Relaxed structures: P6/mmm NbAu2(10-10) on P63/mmc Ru(10-11)

4 cells of NbAu2(10-10) on 4 of Ru(10-11), with [1-213] along [1-210]; the film is strained by +3.4% and −0.1% in the plane and −1.1% along its normal. The learned potential PET-MAD placed the film on the substrate, for up to three pairs of terminations. DFT then relaxed up to 6 Å on each side of the interface, with the rest of the substrate held and the rest of the film rigid, and the same atoms of each slab alone.

The interface (24 Au, 12 Nb and 48 Ru atoms), relaxed in r2SCAN+rVV10:
84
Lattice="-5.3983 0 0 0 -9.7305 0 0 0 35.84" pbc="T T F"
Ru -2.7 -5.038 6.625
Ru -0.001 -5.038 6.625
Ru -4.05 -0.173 6.625
Ru -1.351 -0.173 6.625
Ru -4.049 -7.259 6.909
Ru -1.35 -7.259 6.909
Ru -2.699 -2.393 6.909
Ru 0 -2.393 6.909
Ru -2.701 -8.813 8.581
Ru -0.002 -8.813 8.581
Ru -4.051 -3.947 8.581
Ru -1.352 -3.947 8.581
Ru -2.7 -6.187 8.885
Ru 0 -6.187 8.885
Ru -4.049 -1.321 8.885
Ru -1.35 -1.321 8.885
Ru -4.049 -7.674 10.634
Ru -1.35 -7.674 10.634
Ru -2.7 -2.808 10.634
Ru -0.001 -2.808 10.634
Ru -4.049 -5.054 10.971
Ru -1.35 -5.054 10.971
Ru -2.7 -0.189 10.971
Ru 0 -0.189 10.971
Ru -5.392 -6.542 12.677
Ru -2.708 -6.545 12.661
Ru -4.047 -1.666 12.686
Ru -1.35 -1.689 12.657
Ru -4.035 -8.771 13.005
Ru -1.354 -8.785 13.022
Ru -5.388 -3.924 13.015
Ru -2.714 -3.911 12.996
Ru -1.376 -5.395 14.644
Ru -5.392 -0.537 14.686
Ru -4.036 -5.407 14.786
Ru -2.672 -0.537 14.764
Ru -1.354 -2.821 15.033
Ru -5.393 -7.658 15.084
Ru -2.711 -7.67 15.056
Ru -4.021 -2.77 15.101
Ru -4.042 -9.173 16.723
Ru -0.01 -4.281 16.697
Ru -1.371 -9.165 16.886
Ru -1.349 -6.524 16.918
Ru -2.735 -4.316 16.877
Ru -2.66 -1.761 17.075
Ru -0.07 -1.642 17.07
Ru -4.108 -6.578 17.289
Nb -2.239 -7.819 18.884
Nb -4.534 -2.968 18.867
Nb -0.689 -5.348 18.964
Nb -3.506 -0.453 19.003
Au -1.962 -2.924 19.846
Au -4.831 -7.76 19.931
Au -3.39 -5.359 19.912
Au -0.757 -0.475 19.881
Au -2.765 -8.997 21.426
Au -1.417 -6.573 21.414
Au -0.014 -4.136 21.411
Au -4.079 -1.73 21.408
Nb -0.054 -9.005 22.632
Nb -4.097 -6.561 22.642
Nb -2.733 -4.159 22.632
Nb -1.385 -1.715 22.626
Au -2.742 -9.012 24.065
Au -1.392 -6.58 24.065
Au -0.043 -4.147 24.065
Au -4.091 -1.714 24.065
Au -4.763 -7.793 25.305
Au -3.414 -5.36 25.305
Au -2.064 -2.928 25.305
Au -0.715 -0.495 25.305
Nb -2.065 -7.797 26.697
Nb -0.716 -5.364 26.697
Nb -4.765 -2.931 26.697
Nb -3.415 -0.499 26.697
Au -4.764 -7.8 27.967
Au -3.415 -5.367 27.967
Au -2.065 -2.934 27.967
Au -0.715 -0.502 27.967
Au -2.729 -8.996 29.281
Au -1.38 -6.564 29.281
Au -0.03 -4.131 29.281
Au -4.079 -1.698 29.281

The strained slab of P6/mmm NbAu2(10-10) alone (24 Au and 12 Nb atoms), relaxed in r2SCAN+rVV10:
36
Lattice="-5.3983 0 0 0 -9.7305 0 0 0 24" pbc="T T F"
Nb -2.047 -7.809 6.835
Nb -0.697 -5.377 6.835
Nb -4.746 -2.944 6.835
Nb -3.397 -0.512 6.835
Au -4.746 -7.809 7.688
Au -3.397 -5.377 7.688
Au -2.047 -2.944 7.688
Au -0.698 -0.512 7.688
Au -2.721 -9.025 9.248
Au -1.372 -6.593 9.248
Au -0.022 -4.16 9.248
Au -4.071 -1.728 9.248
Nb -0.022 -9.025 10.496
Nb -4.07 -6.592 10.496
Nb -2.721 -4.159 10.496
Nb -1.371 -1.727 10.496
Au -2.721 -9.026 11.907
Au -1.371 -6.593 11.907
Au -0.022 -4.16 11.907
Au -4.071 -1.728 11.907
Au -4.743 -7.806 13.147
Au -3.393 -5.374 13.147
Au -2.044 -2.941 13.147
Au -0.694 -0.508 13.147
Nb -2.045 -7.81 14.539
Nb -0.695 -5.378 14.539
Nb -4.744 -2.945 14.539
Nb -3.394 -0.512 14.539
Au -4.744 -7.813 15.809
Au -3.394 -5.381 15.809
Au -2.045 -2.948 15.809
Au -0.695 -0.515 15.809
Au -2.709 -9.01 17.123
Au -1.359 -6.577 17.123
Au -0.01 -4.145 17.123
Au -4.058 -1.712 17.123

The interface (24 Au, 12 Nb and 48 Ru atoms), relaxed in r2SCAN+rVV10:
84
Lattice="-5.3983 0 0 0 -9.7305 0 0 0 35.84" pbc="T T F"
Ru -2.7 -5.038 6.564
Ru -0.001 -5.038 6.564
Ru -4.05 -0.173 6.564
Ru -1.351 -0.173 6.564
Ru -4.049 -7.259 6.848
Ru -1.35 -7.259 6.848
Ru -2.699 -2.393 6.848
Ru 0 -2.393 6.848
Ru -2.701 -8.813 8.52
Ru -0.002 -8.813 8.52
Ru -4.051 -3.947 8.52
Ru -1.352 -3.947 8.52
Ru -2.7 -6.187 8.824
Ru 0 -6.187 8.824
Ru -4.049 -1.321 8.824
Ru -1.35 -1.321 8.824
Ru -4.049 -7.674 10.574
Ru -1.35 -7.674 10.574
Ru -2.7 -2.808 10.574
Ru -0.001 -2.808 10.574
Ru -4.049 -5.054 10.91
Ru -1.35 -5.054 10.91
Ru -2.7 -0.189 10.91
Ru 0 -0.189 10.91
Ru -5.393 -6.545 12.607
Ru -2.698 -6.535 12.614
Ru -4.053 -1.669 12.612
Ru -1.344 -1.666 12.595
Ru -1.344 -8.78 12.948
Ru -2.685 -3.896 12.941
Ru -0.015 -3.91 12.949
Ru -4.039 -8.782 12.966
Ru -4.054 -5.42 14.603
Ru -1.338 -5.393 14.671
Ru -5.397 -0.54 14.654
Ru -2.68 -0.502 14.682
Ru -0.015 -7.657 15.012
Ru -2.658 -7.634 15.023
Ru -4.046 -2.757 15.02
Ru -1.354 -2.786 14.959
Ru -4.018 -9.16 16.724
Ru -1.347 -9.137 16.739
Ru -5.381 -4.253 16.718
Ru -2.732 -4.29 16.672
Ru -4.053 -6.551 16.951
Ru -5.396 -1.677 17.044
Ru -1.325 -6.482 17.122
Ru -2.687 -1.683 17.074
Nb -1.51 -3.428 18.685
Nb -2.59 -7.905 18.753
Au -5.27 -8.018 18.984
Nb -4.119 -5.225 18.959
Nb -4.064 -0.886 19.016
Au -1.401 -0.621 19.265
Au -1.282 -5.858 20.065
Au -4.774 -3.008 20.338
Au -4.101 -6.866 21.304
Au -0.202 -9.221 21.544
Au -1.62 -1.943 21.632
Au -2.848 -4.399 21.672
Au -2.18 -7.92 22.888
Au -0.673 -5.597 22.864
Au -3.549 -0.592 22.894
Au -4.865 -3.07 22.98
Nb -4.871 -7.979 24.227
Nb -3.521 -5.546 24.227
Nb -2.172 -3.114 24.227
Nb -0.822 -0.681 24.227
Au -2.172 -7.982 25.561
Au -0.823 -5.549 25.561
Au -4.871 -3.117 25.561
Au -3.522 -0.684 25.561
Au -0.142 -9.184 26.83
Au -4.19 -6.752 26.83
Au -2.841 -4.319 26.83
Au -1.491 -1.886 26.83
Nb -2.85 -9.198 28.177
Nb -1.5 -6.766 28.177
Nb -0.151 -4.333 28.177
Nb -4.199 -1.9 28.177
Au -0.147 -9.198 29.523
Au -4.196 -6.765 29.523
Au -2.847 -4.333 29.523
Au -1.497 -1.9 29.523

The strained slab of P6/mmm NbAu2(10-10) alone (24 Au and 12 Nb atoms), relaxed in r2SCAN+rVV10:
36
Lattice="-5.3983 0 0 0 -9.7305 0 0 0 24" pbc="T T F"
Au -0.026 -9.024 6.679
Au -4.074 -6.591 6.679
Au -2.725 -4.158 6.679
Au -1.375 -1.726 6.679
Nb -2.727 -9.027 8.069
Nb -1.378 -6.594 8.069
Nb -0.028 -4.162 8.069
Nb -4.077 -1.729 8.069
Au -0.028 -9.026 9.368
Au -4.077 -6.594 9.368
Au -2.727 -4.161 9.368
Au -1.378 -1.728 9.368
Au -2.053 -7.811 10.664
Au -0.703 -5.379 10.664
Au -4.752 -2.946 10.664
Au -3.402 -0.513 10.664
Nb -4.752 -7.813 12.001
Nb -3.402 -5.38 12.001
Nb -2.053 -2.948 12.001
Nb -0.703 -0.515 12.001
Au -2.053 -7.816 13.335
Au -0.704 -5.383 13.335
Au -4.753 -2.951 13.335
Au -3.403 -0.518 13.335
Au -0.023 -9.018 14.603
Au -4.072 -6.586 14.603
Au -2.722 -4.153 14.603
Au -1.372 -1.72 14.603
Nb -2.731 -9.032 15.951
Nb -1.381 -6.6 15.951
Nb -0.032 -4.167 15.951
Nb -4.081 -1.734 15.951
Au -0.029 -9.032 17.297
Au -4.077 -6.599 17.297
Au -2.728 -4.167 17.297
Au -1.378 -1.734 17.297
